Relaxed structures: R3m GeTe(11-20) on P4/mmm K2PtCl4(201)

3 cells of GeTe(11-20) on 1 of K2PtCl4(201), with [1-100] along [010]; the film is strained by −0.6% and −3.6% in the plane and +0.9% along its normal. The learned potential PET-MAD placed the film on the substrate, for up to three pairs of terminations. DFT then relaxed up to 6 Å on each side of the interface, with the rest of the substrate held and the rest of the film rigid, and the same atoms of each slab alone.

The interface (28 Cl, 33 Ge, 14 K, 7 Pt and 33 Te atoms), relaxed in r2SCAN+rVV10:
115
Lattice="6.9727 0 0 0 10.6859 0 0 0 56" pbc="T T F"
Cl 1.605 6.821 7.017
Cl 5.354 6.829 7.009
K 3.475 9.149 7.013
Pt 6.966 7.907 8.245
K 3.485 6.173 9.536
Cl 1.644 9.004 9.469
Cl 5.318 9.01 9.47
Cl 1.653 3.598 9.693
Cl 5.32 3.599 9.691
K 0.002 1.024 9.814
Pt 0 4.665 10.923
Cl 1.641 5.766 12.146
Cl 5.33 5.767 12.149
K 3.484 3.175 12.272
K 0.001 8.47 12.25
Cl 1.654 0.513 12.367
Cl 5.318 0.518 12.364
Pt 0 1.586 13.588
Cl 1.636 2.654 14.828
Cl 5.336 2.654 14.828
K 3.486 0.052 14.909
K 0 5.395 14.909
Cl 1.636 8.136 14.989
Cl 5.336 8.136 14.989
Pt 0 9.204 16.23
Cl 1.636 10.272 17.469
Cl 5.336 10.272 17.469
K 0 2.327 17.55
Cl 1.636 5.068 17.631
Cl 5.336 5.068 17.631
K 3.486 7.67 17.55
Pt 0 6.136 18.871
Cl 1.644 7.218 20.084
Cl 5.332 7.192 20.108
K 3.452 4.614 20.214
K 6.935 9.961 20.205
Cl 5.34 2.06 20.315
Cl 1.609 2.055 20.373
Pt 6.944 3.126 21.598
K 0.085 6.877 22.73
Cl 5.269 4.199 22.802
Cl 1.646 9.603 22.791
K 3.576 1.331 22.853
Cl 1.599 4.169 22.881
Cl 5.348 9.374 22.923
Pt 6.955 10.571 24.069
Cl 1.556 1.2 25.153
K 6.66 3.493 25.404
Cl 5.298 0.669 25.457
Te 6.485 6.435 27.871
Te 1.801 9.892 27.939
Te 4.164 2.876 27.972
Ge 6.654 0.855 28.113
Ge 4.323 7.969 28.105
Ge 2.029 4.41 28.195
Ge 0.734 8.029 29.778
Ge 2.975 0.791 29.852
Ge 5.374 4.439 29.868
Te 5.307 9.934 29.944
Te 0.698 2.856 30.046
Te 3.014 6.398 29.986
Te 4.18 2.805 32.125
Te 1.834 9.911 32.122
Ge 6.537 0.681 32.216
Ge 1.9 4.254 32.236
Te 6.491 6.337 32.166
Ge 4.247 7.799 32.251
Ge 2.992 0.678 34.218
Te 0.656 2.762 34.224
Ge 5.316 4.24 34.218
Te 2.981 6.324 34.224
Ge 0.668 7.802 34.218
Te 5.305 9.886 34.224
Ge 6.478 0.678 36.325
Te 4.143 2.762 36.33
Ge 1.83 4.24 36.325
Te 6.467 6.324 36.33
Ge 4.154 7.802 36.325
Te 1.818 9.886 36.33
Ge 2.992 0.678 38.431
Te 0.656 2.762 38.437
Ge 5.316 4.24 38.431
Te 2.981 6.324 38.437
Ge 0.668 7.802 38.431
Te 5.305 9.886 38.437
Ge 6.478 0.678 40.538
Te 4.143 2.762 40.543
Ge 1.83 4.24 40.538
Te 6.467 6.324 40.543
Ge 4.154 7.802 40.538
Te 1.818 9.886 40.543
Ge 2.992 0.678 42.644
Te 0.656 2.762 42.65
Ge 5.316 4.24 42.644
Te 2.981 6.324 42.65
Ge 0.668 7.802 42.644
Te 5.305 9.886 42.65
Ge 6.556 0.697 44.626
Ge 1.907 4.259 44.626
Ge 4.232 7.821 44.626
Te 4.169 2.783 44.728
Te 6.493 6.345 44.728
Te 1.844 9.907 44.728
Te 0.667 2.804 46.847
Te 2.991 6.366 46.847
Te 5.316 9.928 46.847
Ge 3.019 0.87 47.091
Ge 5.343 4.432 47.091
Ge 0.695 7.994 47.091
Ge 6.628 0.844 48.677
Ge 1.98 4.406 48.677
Ge 4.304 7.968 48.677
Te 4.149 2.829 49
Te 6.474 6.391 49
Te 1.825 9.953 49

The strained slab of R3m GeTe(11-20) alone (33 Ge and 33 Te atoms), relaxed in r2SCAN+rVV10:
66
Lattice="6.9727 0 0 0 10.6859 0 0 0 34.56" pbc="T T F"
Te 4.145 2.916 6.757
Te 6.469 6.477 6.757
Te 1.821 10.039 6.757
Ge 6.648 0.904 7.009
Ge 1.999 4.466 7.009
Ge 4.323 8.028 7.009
Ge 3.026 0.937 8.65
Ge 5.35 4.499 8.65
Ge 0.701 8.061 8.65
Te 0.663 2.883 8.849
Te 2.987 6.445 8.849
Te 5.312 10.007 8.849
Te 4.169 2.858 10.973
Te 6.493 6.42 10.973
Te 1.845 9.982 10.973
Ge 6.554 0.742 11.081
Ge 1.905 4.304 11.081
Ge 4.23 7.866 11.081
Ge 2.989 0.742 13.061
Te 0.653 2.826 13.067
Ge 5.313 4.304 13.061
Te 2.977 6.388 13.067
Ge 0.664 7.866 13.061
Te 5.301 9.95 13.067
Ge 6.475 0.742 15.168
Te 4.139 2.826 15.173
Ge 1.826 4.304 15.168
Te 6.463 6.388 15.173
Ge 4.151 7.866 15.168
Te 1.815 9.95 15.173
Ge 2.989 0.742 17.274
Te 0.653 2.826 17.28
Ge 5.313 4.304 17.274
Te 2.977 6.388 17.28
Ge 0.664 7.866 17.274
Te 5.301 9.95 17.28
Ge 6.475 0.742 19.38
Te 4.139 2.826 19.386
Ge 1.826 4.304 19.38
Te 6.463 6.388 19.386
Ge 4.151 7.866 19.38
Te 1.815 9.95 19.386
Ge 2.989 0.742 21.487
Te 0.653 2.826 21.492
Ge 5.313 4.304 21.487
Te 2.977 6.388 21.492
Ge 0.664 7.866 21.487
Te 5.301 9.95 21.492
Ge 6.553 0.761 23.468
Ge 1.904 4.323 23.468
Ge 4.228 7.885 23.468
Te 4.165 2.847 23.571
Te 6.49 6.409 23.571
Te 1.841 9.971 23.571
Te 0.664 2.868 25.69
Te 2.988 6.43 25.69
Te 5.312 9.992 25.69
Ge 3.015 0.934 25.934
Ge 5.34 4.496 25.934
Ge 0.691 8.058 25.934
Ge 6.625 0.908 27.52
Ge 1.976 4.47 27.52
Ge 4.301 8.032 27.52
Te 4.146 2.893 27.843
Te 6.471 6.455 27.843
Te 1.822 10.017 27.843
